Relaxed structures: Pt2ZnSi

In Pt2ZnSi, a fraction x of the Si atoms was replaced by Ge. Every composition used one cell of 16 atoms with 4 of these sites, and the atoms and the lattice relaxed.

Pt2ZnSi (P21/m), relaxed in r2SCAN (VASP):
{"group": "P2_1/m", "cell": {"a": 5.476, "b": 3.579, "c": 6.459, "beta": 90.05}, "sites": [["Pt", "2e", 0.0107, 0.75, 0.751], ["Pt", "2e", 0.4911, 0.25, 0.1933], ["Si", "2e", 0.2116, 0.75, 0.09], ["Zn", "2e", 0.3006, 0.25, 0.5641]]}

Pt2ZnSi (P21/m), relaxed in PBEsol (GPAW):
{"group": "P2_1/m", "cell": {"a": 5.5, "b": 3.449, "c": 6.465, "beta": 90.46}, "sites": [["Pt", "2e", 0.0115, 0.75, 0.7346], ["Pt", "2e", 0.4894, 0.25, 0.1875], ["Si", "2e", 0.1979, 0.75, 0.0797], ["Zn", "2e", 0.3121, 0.25, 0.5593]]}

Pt8Zn4Si3Ge (Cm), relaxed in PBEsol (GPAW):
{"group": "Cm", "cell": {"a": 10.984, "b": 7.16, "c": 8.38, "beta": 130.81}, "sites": [["Ge", "2a", 0.3232, 0.5, 0.0957], ["Pt", "2a", 0.0217, 0.5, 0.8086], ["Pt", "2a", 0.0236, 0, 0.8089], ["Pt", "2a", 0.236, 0.5, 0.7305], ["Pt", "2a", 0.2383, 0, 0.7392], ["Pt", "4b", 0.0153, 0.2643, 0.2662], ["Pt", "4b", 0.2242, 0.2392, 0.1902], ["Si", "2a", 0.3147, 0, 0.0835], ["Si", "4b", 0.4315, 0.251, 0.9109], ["Zn", "2a", 0.2409, 0, 0.4329], ["Zn", "2a", 0.2525, 0.5, 0.4304], ["Zn", "4b", 0.0036, 0.2507, 0.5678]]}

Pt4Zn2SiGe (Pm), relaxed in r2SCAN (VASP):
{"group": "Pm", "cell": {"a": 5.497, "b": 3.665, "c": 6.459, "beta": 90.04}, "sites": [["Ge", "1b", 0.7819, 0.5, 0.0933], ["Pt", "1a", 0.0146, 0, 0.2511], ["Pt", "1a", 0.502, 0, 0.2031], ["Pt", "1b", 0.4887, 0.5, 0.7962], ["Pt", "1b", 0.9938, 0.5, 0.7493], ["Si", "1a", 0.218, 0, 0.9066], ["Zn", "1a", 0.7085, 0, 0.5693], ["Zn", "1b", 0.2926, 0.5, 0.431]]}

Pt4Zn2SiGe (Pm), relaxed in PBEsol (GPAW):
{"group": "Pm", "cell": {"a": 5.503, "b": 3.635, "c": 6.308, "beta": 90.05}, "sites": [["Ge", "1a", 0.7976, 0, 0.9075], ["Pt", "1a", 0.4843, 0, 0.1941], ["Pt", "1a", 0.9906, 0, 0.2679], ["Pt", "1b", 0.0172, 0.5, 0.7306], ["Pt", "1b", 0.5055, 0.5, 0.8075], ["Si", "1b", 0.2031, 0.5, 0.0924], ["Zn", "1a", 0.3113, 0, 0.5717], ["Zn", "1b", 0.6904, 0.5, 0.4285]]}

Pt8Zn4SiGe3 (Cm), relaxed in PBEsol (GPAW):
{"group": "Cm", "cell": {"a": 11.006, "b": 7.356, "c": 8.369, "beta": 131.1}, "sites": [["Ge", "2a", 0.0262, 0, 0.0986], ["Ge", "4b", 0.2259, 0.2515, 0.9061], ["Pt", "2a", 0.0295, 0, 0.7998], ["Pt", "2a", 0.0302, 0.5, 0.8045], ["Pt", "2a", 0.243, 0.5, 0.7224], ["Pt", "2a", 0.2515, 0, 0.7358], ["Pt", "4b", 0.0043, 0.2633, 0.2703], ["Pt", "4b", 0.218, 0.2613, 0.1983], ["Si", "2a", 0.023, 0.5, 0.09], ["Zn", "2a", 0.4264, 0, 0.4244], ["Zn", "2a", 0.4414, 0.5, 0.4269], ["Zn", "4b", 0.3162, 0.249, 0.5741]]}

Pt2ZnGe (P21/m), relaxed in r2SCAN (VASP):
{"group": "P2_1/m", "cell": {"a": 5.475, "b": 3.801, "c": 6.469, "beta": 90.11}, "sites": [["Ge", "2e", 0.238, 0.25, 0.9016], ["Pt", "2e", 0.0063, 0.25, 0.2434], ["Pt", "2e", 0.4991, 0.75, 0.7736], ["Zn", "2e", 0.2655, 0.75, 0.4219]]}

Pt2ZnGe (P21/m), relaxed in PBEsol (GPAW):
{"group": "P2_1/m", "cell": {"a": 5.474, "b": 3.827, "c": 6.159, "beta": 90.14}, "sites": [["Ge", "2e", 0.2051, 0.25, 0.8951], ["Pt", "2e", 0.016, 0.25, 0.2736], ["Pt", "2e", 0.488, 0.75, 0.7987], ["Zn", "2e", 0.307, 0.75, 0.4136]]}
